Relaxed point defects in SnV2O7 (Pa-3)

Each is one defect in a periodic cell, named by the atoms that it adds and removes. Nearby atoms may have rearranged, and its site needn't be the most stable one. Unless it was free, the lattice is the bulk crystal's, which may come from another functional.

N in place of one O atom (NO55Sn8V16, charge +1), loosely relaxed in r2SCAN:
80
Lattice="8.7705 8.7705 0 8.7705 0 -8.7705 0 8.7705 -8.7705" pbc="T T T"
O 15.915 16.577 -16.852
O 9.823 8.301 -15.805
O 12.583 12.492 -15.735
V 9.856 7.762 -14.194
V 12.033 12.099 -14.193
O 9.243 6.196 -14.091
O 10.333 12.291 -14.139
O 12.43 10.5 -13.828
O 11.429 7.796 -13.576
O 8.815 8.81 -13.213
Sn 4.454 8.829 -13.102
Sn 13.153 8.762 -13.08
O 12.838 13.181 -13.063
O 15.615 13.871 -12.884
O 6.243 9.568 -12.431
O 8.391 11.403 -12.288
O 13.647 15.762 -12.314
V 14.08 14.129 -12.204
V 7.889 9.762 -12.068
O 10.101 14.39 -11.846
O 9.557 5.089 -11.508
O 3.517 9.304 -11.371
O 12.283 9.176 -11.263
O 14.037 13.625 -10.587
O 8.253 9.257 -10.507
O 16.543 9.539 -10.332
V 9.911 14.397 -10.036
V 9.721 5.273 -9.832
V 3.328 9.769 -9.752
V 12.16 9.718 -9.665
O 9.329 15.912 -9.655
O 12.317 11.414 -9.642
O 4.025 11.285 -9.517
O 9.216 6.818 -9.368
O 11.477 14.214 -9.447
O 11.29 4.962 -9.272
O 1.676 9.815 -9.345
O 8.91 13.167 -9.268
O 8.613 4.093 -9.084
O 10.7 9.229 -8.937
Sn 4.424 13.141 -8.769
Sn 13.103 13.126 -8.838
Sn 8.773 0.103 -8.683
O 4.14 8.577 -8.728
O 13.463 8.961 -8.736
Sn 8.793 8.643 -8.584
O 5.997 3.257 -8.42
O 6.331 12.437 -8.416
O 6.874 8.096 -8.287
O 13.621 6.212 -7.997
O 8.393 10.571 -8.035
V 7.956 12.216 -8.02
V 7.598 3.311 -7.898
O 5.048 6.032 -7.916
V 5.318 7.706 -7.739
V 14.261 7.763 -7.708
O 8.162 1.742 -7.625
O 3.438 3.841 -7.086
O 9.205 7.801 -6.678
O 7.64 4.216 -6.429
O 8.197 12.76 -6.444
O 5.134 8.212 -6.136
O 14.036 8.226 -6.091
V 3.356 3.407 -5.448
O 4.004 1.86 -5.176
V 9.76 7.696 -5.07
O 1.76 3.517 -4.908
O 11.376 8.12 -4.937
Sn 8.57 4.224 -4.692
O 4.319 4.583 -4.538
Sn 8.738 13.186 -4.496
N 9.518 6.042 -4.237
O 8.794 8.798 -4.063
O 6.118 9.706 -3.825
O 6.987 4.996 -3.726
O 8.211 11.473 -3.562
O 5.173 7.078 -3.53
V 5.372 5.407 -3.4
V 7.697 9.891 -3.231
O 5.015 4.938 -1.827

N in place of one O atom (NO55Sn8V16, atomic moments summing to 0.7 μB), relaxed in r2SCAN:
80
Lattice="8.7705 8.7705 0 8.7705 0 -8.7705 0 8.7705 -8.7705" pbc="T T T"
Sn 8.774 8.773 -17.535
O 9.648 8.233 -15.784
O 12.222 12.6 -15.847
V 9.793 7.744 -14.174
V 12.104 12.093 -14.231
O 12.63 10.487 -14.087
O 9.301 6.132 -14.027
O 11.406 7.887 -13.692
O 10.556 12.324 -13.601
O 8.775 8.776 -13.156
N 13.149 13.147 -13.158
O 15.745 13.966 -12.714
O 6.136 9.646 -12.628
O 8.229 11.413 -12.28
O 13.679 15.814 -12.248
V 7.746 9.798 -12.14
V 14.196 14.207 -12.092
O 9.594 4.927 -11.417
O 3.499 9.309 -11.41
O 12.282 9.327 -11.415
O 9.637 13.716 -11.396
O 7.889 9.305 -10.53
O 14.073 13.714 -10.472
V 9.779 5.407 -9.806
V 3.363 9.792 -9.796
V 12.133 9.794 -9.797
V 9.798 14.182 -9.781
O 9.3 7.019 -9.655
O 3.856 11.403 -9.671
O 12.621 11.404 -9.628
O 9.322 15.795 -9.624
O 11.401 5.264 -9.36
O 10.518 9.639 -9.32
O 1.751 9.654 -9.303
O 11.411 14.018 -9.307
Sn 4.397 4.384 -8.759
O 8.773 4.386 -8.767
O 4.385 8.773 -8.767
Sn 8.765 8.767 -8.781
O 13.155 8.765 -8.781
O 8.764 13.155 -8.777
O 6.141 3.509 -8.191
O 7.018 7.882 -8.243
O 15.791 7.9 -8.225
O 6.121 12.289 -8.228
O 8.24 1.751 -7.891
O 4.91 6.137 -7.874
O 13.688 6.134 -7.913
O 8.214 10.515 -7.923
V 14.175 7.745 -7.753
V 7.738 12.128 -7.765
V 7.76 3.363 -7.736
V 5.407 7.746 -7.745
O 3.511 3.846 -7.017
O 9.632 8.232 -7.027
O 7.909 12.595 -6.152
O 7.937 3.838 -6.123
O 5.28 8.223 -6.129
O 14.017 8.223 -6.139
V 3.372 3.36 -5.407
V 9.787 7.749 -5.415
O 3.859 1.75 -5.263
O 9.312 6.135 -5.261
O 1.759 3.499 -4.92
O 11.4 7.905 -4.935
O 4.387 4.389 -4.386
Sn 8.76 4.402 -4.364
Sn 4.386 8.77 -4.39
O 8.762 8.762 -4.387
Sn 13.152 8.769 -4.386
Sn 8.778 13.136 -4.409
O 7.014 5.281 -3.852
O 6.133 9.643 -3.835
O 4.91 7.025 -3.5
O 8.237 11.396 -3.519
V 5.401 5.415 -3.362
V 7.748 9.786 -3.36
O 5.265 4.923 -1.754
O 7.904 9.306 -1.746
Sn 4.37 4.385 -0.015

N in place of one O atom (NO55Sn8V16, charge +3), loosely relaxed in r2SCAN:
80
Lattice="8.7705 8.7705 0 8.7705 0 -8.7705 0 8.7705 -8.7705" pbc="T T T"
Sn 8.765 8.881 -17.417
O 9.831 8.333 -15.782
O 12.577 12.492 -15.721
O 9.277 6.122 -14.194
V 9.866 7.7 -14.206
V 12.072 12.176 -14.156
O 10.404 12.703 -13.983
O 12.273 10.541 -13.798
O 11.432 7.732 -13.576
O 8.813 8.686 -13.162
Sn 4.487 8.846 -13.143
Sn 13.099 8.786 -13.098
O 13.023 13.146 -13.058
O 15.734 13.918 -12.736
O 6.264 9.645 -12.575
O 13.674 15.785 -12.349
O 8.499 11.322 -12.225
V 14.166 14.176 -12.152
V 7.879 9.691 -12.096
O 10.042 14.903 -11.823
O 9.645 5.068 -11.516
O 3.532 9.31 -11.434
O 12.244 9.201 -11.295
O 8.057 9.194 -10.513
O 14.021 13.711 -10.529
O 16.559 9.43 -10.384
V 9.828 14.295 -9.879
V 9.743 5.274 -9.844
V 3.322 9.747 -9.804
V 12.111 9.748 -9.7
O 12.332 11.441 -9.666
O 3.951 11.287 -9.538
O 11.427 14.163 -9.481
O 9.252 15.786 -9.474
O 9.229 6.825 -9.432
O 1.66 9.701 -9.424
O 11.294 4.979 -9.237
O 8.591 4.122 -9.107
O 8.919 13.046 -9.148
O 10.606 9.32 -9.029
O 4.182 8.587 -8.792
O 13.366 8.939 -8.756
Sn 4.41 13.124 -8.794
Sn 13.12 13.112 -8.808
Sn 8.741 8.622 -8.676
O 6.007 3.247 -8.397
O 6.29 12.373 -8.392
O 6.877 7.98 -8.244
O 13.653 6.187 -8.056
O 15.876 7.882 -8.09
O 8.303 10.478 -7.961
V 7.611 3.34 -7.905
O 4.939 6.042 -7.859
V 7.876 12.109 -7.908
V 5.289 7.706 -7.73
V 14.218 7.761 -7.75
O 8.209 1.786 -7.64
O 3.404 3.855 -7.084
O 9.283 7.839 -6.784
O 7.651 4.24 -6.413
O 8.114 12.648 -6.337
O 13.977 8.185 -6.13
O 5.098 8.298 -6.149
V 3.415 3.426 -5.445
O 4.012 1.854 -5.239
V 9.771 7.816 -5.192
O 11.386 8.118 -5.029
O 1.842 3.542 -4.846
Sn 8.485 4.074 -4.664
O 4.523 4.548 -4.584
Sn 8.797 13.174 -4.467
N 9.558 5.998 -4.172
O 8.736 8.721 -4.174
O 6.076 9.748 -3.825
O 7.183 5.171 -3.643
O 8.269 11.407 -3.564
O 5.163 7.087 -3.534
V 5.458 5.438 -3.405
V 7.654 9.877 -3.242
O 5.068 4.899 -1.867

N in place of one O atom (NO55Sn8V16, charge +2, atomic moments summing to 0.7 μB), loosely relaxed in r2SCAN:
80
Lattice="8.7705 8.7705 0 8.7705 0 -8.7705 0 8.7705 -8.7705" pbc="T T T"
Sn 8.781 8.905 -17.391
O 9.847 8.378 -15.746
O 12.657 12.494 -15.714
O 9.274 6.148 -14.184
V 9.877 7.721 -14.183
V 12.073 12.113 -14.184
O 10.377 12.401 -14.145
O 12.398 10.499 -13.807
O 11.444 7.734 -13.549
O 8.811 8.687 -13.145
Sn 13.14 8.748 -13.078
Sn 4.462 8.84 -13.119
O 12.892 13.165 -13.032
O 15.657 13.894 -12.829
O 6.248 9.614 -12.521
O 8.479 11.329 -12.288
O 13.645 15.774 -12.325
V 14.108 14.15 -12.177
V 7.88 9.712 -12.085
O 10.04 14.705 -11.819
O 9.593 5.098 -11.52
O 3.521 9.32 -11.402
O 12.277 9.153 -11.265
O 14.048 13.674 -10.55
O 8.129 9.233 -10.5
O 16.574 9.505 -10.331
V 9.872 14.386 -9.958
V 9.722 5.28 -9.842
V 3.334 9.751 -9.768
V 12.134 9.742 -9.685
O 12.333 11.435 -9.696
O 4.013 11.267 -9.499
O 11.462 14.204 -9.496
O 9.301 15.859 -9.456
O 9.253 6.838 -9.393
O 1.678 9.768 -9.37
O 11.264 4.929 -9.236
O 8.946 13.123 -9.225
O 8.55 4.14 -9.123
O 10.644 9.306 -8.983
O 4.162 8.557 -8.763
Sn 4.413 13.136 -8.79
Sn 13.101 13.118 -8.831
O 13.406 8.984 -8.719
Sn 8.762 8.646 -8.634
O 5.981 3.247 -8.377
O 6.334 12.456 -8.448
O 6.881 8.012 -8.266
O 13.636 6.22 -8.078
O 15.892 7.89 -8.056
O 8.325 10.538 -8.014
V 7.926 12.185 -7.984
V 7.591 3.356 -7.898
O 4.985 6.021 -7.868
V 5.307 7.69 -7.73
V 14.231 7.775 -7.729
O 8.201 1.808 -7.615
O 3.372 3.832 -7.115
O 9.239 7.859 -6.718
O 7.65 4.277 -6.429
O 8.154 12.707 -6.403
O 13.977 8.174 -6.103
O 5.127 8.253 -6.141
V 3.366 3.407 -5.471
O 3.987 1.844 -5.232
V 9.75 7.784 -5.12
O 11.368 8.115 -4.982
O 1.792 3.529 -4.871
Sn 8.554 4.129 -4.696
O 4.428 4.554 -4.618
Sn 8.759 13.192 -4.489
N 9.541 5.997 -4.242
O 8.77 8.757 -4.093
O 6.102 9.714 -3.782
O 7.077 5 -3.657
O 5.212 7.056 -3.565
O 8.234 11.447 -3.563
V 5.414 5.386 -3.428
V 7.677 9.897 -3.206
O 4.967 4.897 -1.886
